Relaxed surfaces of AuIr8Ta9Ga2Ge7 (I-4m2)

Miller indices refer to the conventional cell with roughly a = 4.2 Å, c = 54.2 Å. A slab's termination, or an adsorbate's site, needn't be the most stable one. Unless it was free, the lattice is the bulk crystal's, which may come from another functional.

A (001) slab (2 Au, 4 Ga, 14 Ge, 16 Ir and 18 Ta atoms), relaxed in r2SCAN with the first 36 atoms held:
54
Lattice="4.2369 0 0 0 8.4738 0 0 0 40.3763" pbc="T T F"
Ge 2.118 0 12.014
Ta 0 2.118 12.012
Ge 2.118 4.237 12.014
Ta 0 6.355 12.012
Ir 0 0 13.504
Ir 0 4.237 13.504
Ta 2.118 0 14.999
Ge 0 2.118 14.999
Ta 2.118 4.237 14.999
Ge 0 6.355 14.999
Ir 2.118 2.118 16.493
Ir 2.118 6.355 16.493
Ge 2.118 0 17.986
Ta 0 2.118 17.986
Ge 2.118 4.237 17.986
Ta 0 6.355 17.986
Ir 0 0 19.48
Ir 0 4.237 19.48
Ta 2.118 0 20.973
Ge 0 2.118 20.973
Ta 2.118 4.237 20.973
Ge 0 6.355 20.973
Ir 2.118 2.118 22.467
Ir 2.118 6.355 22.467
Ge 2.118 0 23.96
Ta 0 2.118 23.961
Ge 2.118 4.237 23.96
Ta 0 6.355 23.961
Ir 0 0 25.454
Ir 0 4.237 25.454
Ta 2.118 0 26.947
Ge 0 2.118 26.948
Ta 2.118 4.237 26.947
Ge 0 6.355 26.948
Ir 2.118 2.118 28.443
Ir 2.118 6.355 28.443
Au 0 0 7.482
Au 0 4.237 7.482
Ga 0 2.118 9.003
Ga 0 6.355 9.003
Ta 2.118 0 9.066
Ta 2.118 4.237 9.066
Ir 2.118 2.118 10.52
Ir 2.118 6.355 10.52
Ge 2.09 0.018 29.92
Ta 0.012 2.118 29.943
Ge 2.09 4.219 29.92
Ta 4.235 6.355 29.943
Ir 4.204 0.006 31.426
Ir 4.204 4.231 31.426
Ga 3.302 2.118 32.775
Ta 2.092 4.735 32.764
Ta 2.092 7.975 32.764
Ga 4.203 6.355 33.07

A (109) slab (3 Au, 6 Ga, 21 Ge, 24 Ir and 27 Ta atoms), relaxed in r2SCAN with the first 27 atoms held:
81
Lattice="4.2369 0 0 -2.1185 33.0914 0 0 0 23.6554" pbc="T T F"
Ge 0 0.069 10.931
Ge 2.118 3.729 10.92
Ga 0 7.396 10.913
Ge 0 29.498 10.942
Ga 2.118 11.184 10.991
Ge 0 14.851 10.984
Ge 2.118 18.512 10.973
Ge 0 22.174 10.962
Ge 2.118 25.836 10.952
Ir 2.118 1.29 11.793
Ir 0 4.959 11.786
Au 2.118 8.68 11.818
Ir 0 12.401 11.849
Ir 2.118 16.069 11.843
Ir 0 19.733 11.833
Ir 2.118 23.395 11.823
Ir 0 27.057 11.813
Ir 2.118 30.719 11.802
Ta 2.118 6.148 12.625
Ta 0 2.51 12.652
Ta 0 9.992 12.742
Ta 2.118 13.629 12.715
Ta 0 17.291 12.704
Ta 2.118 20.953 12.694
Ta 0 24.615 12.684
Ta 2.118 28.277 12.673
Ta 0 31.939 12.663
Ge 0 2.503 7.735
Ge 2.118 6.167 7.746
Ge 0 31.931 7.743
Ga 0 9.858 7.768
Ga 2.118 13.672 7.772
Ge 0 17.285 7.795
Ge 2.118 20.955 7.771
Ge 0 24.614 7.762
Ge 2.118 28.272 7.753
Ir 0 0.064 8.406
Ir 2.118 3.729 8.402
Ir 0 7.4 8.376
Au 2.118 11.141 8.353
Ir 2.118 18.527 8.445
Ir 0 22.177 8.435
Ir 2.118 25.834 8.425
Ir 0 29.493 8.415
Ir 0 14.856 8.475
Ta 2.118 8.603 9.088
Ta 2.118 1.283 9.157
Ta 0 4.946 9.153
Ta 0 12.431 9.211
Ta 2.118 16.085 9.214
Ta 0 19.739 9.203
Ta 2.118 23.395 9.192
Ta 0 27.054 9.181
Ta 2.118 30.714 9.169
Ge 2.118 1.272 14.388
Ga 0 4.951 14.388
Ge 2.118 16.079 14.449
Ge 0 19.738 14.44
Ge 2.118 23.399 14.429
Ge 0 27.059 14.419
Ge 2.118 30.714 14.406
Ga 2.118 8.721 14.455
Ge 0 12.419 14.455
Ir 0 2.483 15.282
Ir 0 9.955 15.334
Ir 2.118 13.638 15.335
Ir 0 17.299 15.325
Ir 2.118 20.959 15.313
Ir 0 24.619 15.303
Ir 2.118 28.277 15.294
Ir 0 31.932 15.284
Au 2.118 6.225 15.378
Ta 0 0.043 16.038
Ta 2.118 3.65 16.015
Ta 2.118 25.838 16.047
Ta 0 29.493 16.04
Ta 0 7.576 16.082
Ta 2.118 11.201 16.063
Ta 0 14.862 16.076
Ta 2.118 18.521 16.067
Ta 0 22.18 16.056

A (107) slab (3 Au, 6 Ga, 21 Ge, 24 Ir and 27 Ta atoms), relaxed in r2SCAN with the first 33 atoms held:
81
Lattice="4.2369 0 0 -2.1185 30.8453 0 0 0 27.0622" pbc="T T F"
Ta 2.118 13.895 11.339
Ir 0 5.309 11.463
Ga 0 27.431 11.513
Ta 0 10.257 11.76
Ir 2.118 1.664 11.881
Ge 2.118 23.788 11.931
Ta 2.118 6.62 12.182
Au 2.118 28.808 12.268
Ge 0 20.152 12.354
Ta 0 2.982 12.603
Ir 0 25.107 12.654
Ge 2.118 16.514 12.775
Ta 0 30.216 13.039
Ir 2.118 21.463 13.072
Ge 0 12.876 13.196
Ta 2.118 26.383 13.354
Ir 0 17.824 13.493
Ge 2.118 9.239 13.618
Ta 0 22.771 13.789
Ir 2.118 14.186 13.915
Ge 0 5.601 14.039
Ta 2.118 19.133 14.211
Ir 0 10.548 14.336
Ge 2.118 1.965 14.462
Ta 0 15.496 14.633
Ir 2.118 6.911 14.757
Ga 2.118 29.167 14.88
Ta 2.118 11.858 15.054
Ir 0 3.272 15.178
Ga 0 25.394 15.228
Ta 0 8.22 15.476
Ge 2.118 21.751 15.646
Ir 0 30.473 15.596
Ga 0 2.722 7.741
Ga 0 29.641 8.133
Ir 2.118 3.938 8.394
Ge 2.118 25.922 8.524
Au 0 0.166 8.559
Ge 0 22.246 8.912
Ta 0 5.263 8.981
Ir 0 27.233 8.992
Ta 2.118 1.55 9.246
Ge 2.118 18.584 9.333
Ir 2.118 23.547 9.43
Ta 2.118 28.519 9.557
Ge 0 14.935 9.769
Ir 0 19.882 9.846
Ta 0 24.847 10.034
Ge 2.118 11.308 10.212
Ge 0 7.697 10.347
Ir 2.118 16.225 10.279
Ta 2.118 21.186 10.448
Ir 0 12.582 10.715
Ge 2.118 4.022 10.846
Ta 0 17.536 10.874
Ir 2.118 8.937 11.106
Ga 0 0.376 11.176
Ta 2.118 4.573 15.877
Ge 0 18.111 16.082
Au 2.118 26.829 16.123
Ta 0 0.933 16.303
Ir 0 23.045 16.399
Ge 2.118 14.479 16.51
Ir 2.118 19.421 16.813
Ta 0 28.309 16.8
Ge 0 10.841 16.935
Ta 2.118 24.326 16.958
Ir 0 15.787 17.235
Ge 2.118 7.194 17.356
Ta 0 20.708 17.418
Ge 0 3.581 17.749
Ir 2.118 12.15 17.653
Ta 2.118 17.084 17.839
Ir 0 8.508 18.071
Ta 0 13.448 18.261
Ge 0 30.606 18.29
Ir 2.118 4.862 18.481
Ta 2.118 9.806 18.678
Ir 0 1.299 18.764
Ta 0 6.161 19.098
Ta 2.118 2.484 19.462

A (105) slab (3 Au, 6 Ga, 21 Ge, 24 Ir and 27 Ta atoms), relaxed in r2SCAN with the first 33 atoms held:
81
Lattice="4.2369 0 0 -2.1185 29.0469 0 0 0 28.296" pbc="T T F"
Ir 2.118 14.139 11.94
Ge 0 25.571 11.867
Ta 0 2.858 12.072
Ge 2.118 9.193 12.278
Ir 2.118 26.959 12.411
Ta 0 15.529 12.484
Ga 2.118 22.012 12.748
Ir 0 10.584 12.823
Ta 0 28.351 12.956
Ge 0 5.64 13.162
Ir 0 23.398 13.291
Ta 2.118 11.975 13.368
Ga 0 18.314 13.575
Ir 2.118 7.03 13.706
Ta 2.118 24.797 13.839
Ge 2.118 2.086 14.045
Au 2.118 19.777 14.148
Ta 0 8.421 14.251
Ge 2.118 14.755 14.456
Ir 0 3.476 14.59
Ta 0 21.271 14.733
Ge 2.118 27.578 14.928
Ir 0 16.155 15.005
Ta 2.118 4.867 15.134
Ge 0 11.203 15.34
Ta 2.118 17.51 15.535
Ir 0 28.969 15.473
Ge 0 24.026 15.812
Ir 2.118 12.594 15.885
Ta 0 1.313 16.018
Ge 2.118 7.648 16.224
Ta 0 13.984 16.429
Ir 2.118 25.414 16.356
Ge 0 14.487 7.743
Ir 2.118 15.802 8.231
Ta 0 17.121 8.526
Ge 2.118 10.829 8.59
Ir 0 12.199 8.94
Ga 2.118 23.882 9.023
Ta 2.118 13.549 9.387
Ge 0 7.262 9.489
Ir 0 25.154 9.49
Ir 2.118 8.615 9.822
Ga 0 20.047 9.892
Ta 2.118 26.577 9.953
Au 2.119 21.422 10.189
Ta 0 9.99 10.256
Ge 2.118 3.704 10.406
Ge 2.118 16.344 10.612
Ir 0 5.037 10.726
Ta 0 22.918 10.68
Ge 0 0.126 10.982
Ir 0 17.744 11.029
Ta 2.118 6.422 11.148
Ge 0 12.755 11.409
Ta 2.118 19.1 11.542
Ir 2.118 1.465 11.592
Ga 2.118 20.394 16.715
Ir 0 9.061 16.803
Ta 0 26.795 16.883
Ge 0 4.098 17.134
Ir 0 21.804 17.189
Ta 2.118 10.491 17.307
Ga 0 16.841 17.542
Ir 2.118 5.486 17.672
Ta 2.118 23.204 17.741
Ge 2.118 0.53 18.016
Ta 0 6.872 18.088
Au 2.119 18.271 18.25
Ge 2.119 13.117 18.485
Ir 0 1.923 18.556
Ta 0 19.841 18.714
Ir 0 14.647 18.842
Ge 2.118 26.035 18.863
Ta 2.118 3.293 18.984
Ta 2.119 15.85 19.386
Ir 0 27.402 19.427
Ge 0 22.308 19.865
Ta 2.118 28.771 19.872
Ir 2.118 23.889 20.132
Ta 0 25.154 20.682
